Relaxed crystal structures

Ba2TaMoO6 (Fm-3m), relaxed in r2SCANh:
{"group": "Fm-3m", "cell": {"a": 8.194}, "sites": [["Ba", "8c", 0.25, 0.25, 0.25], ["Ta", "4a", 0, 0, 0], ["Mo", "4b", 0.5, 0.5, 0.5], ["O", "24e", 0.2429, 0, 0]]}
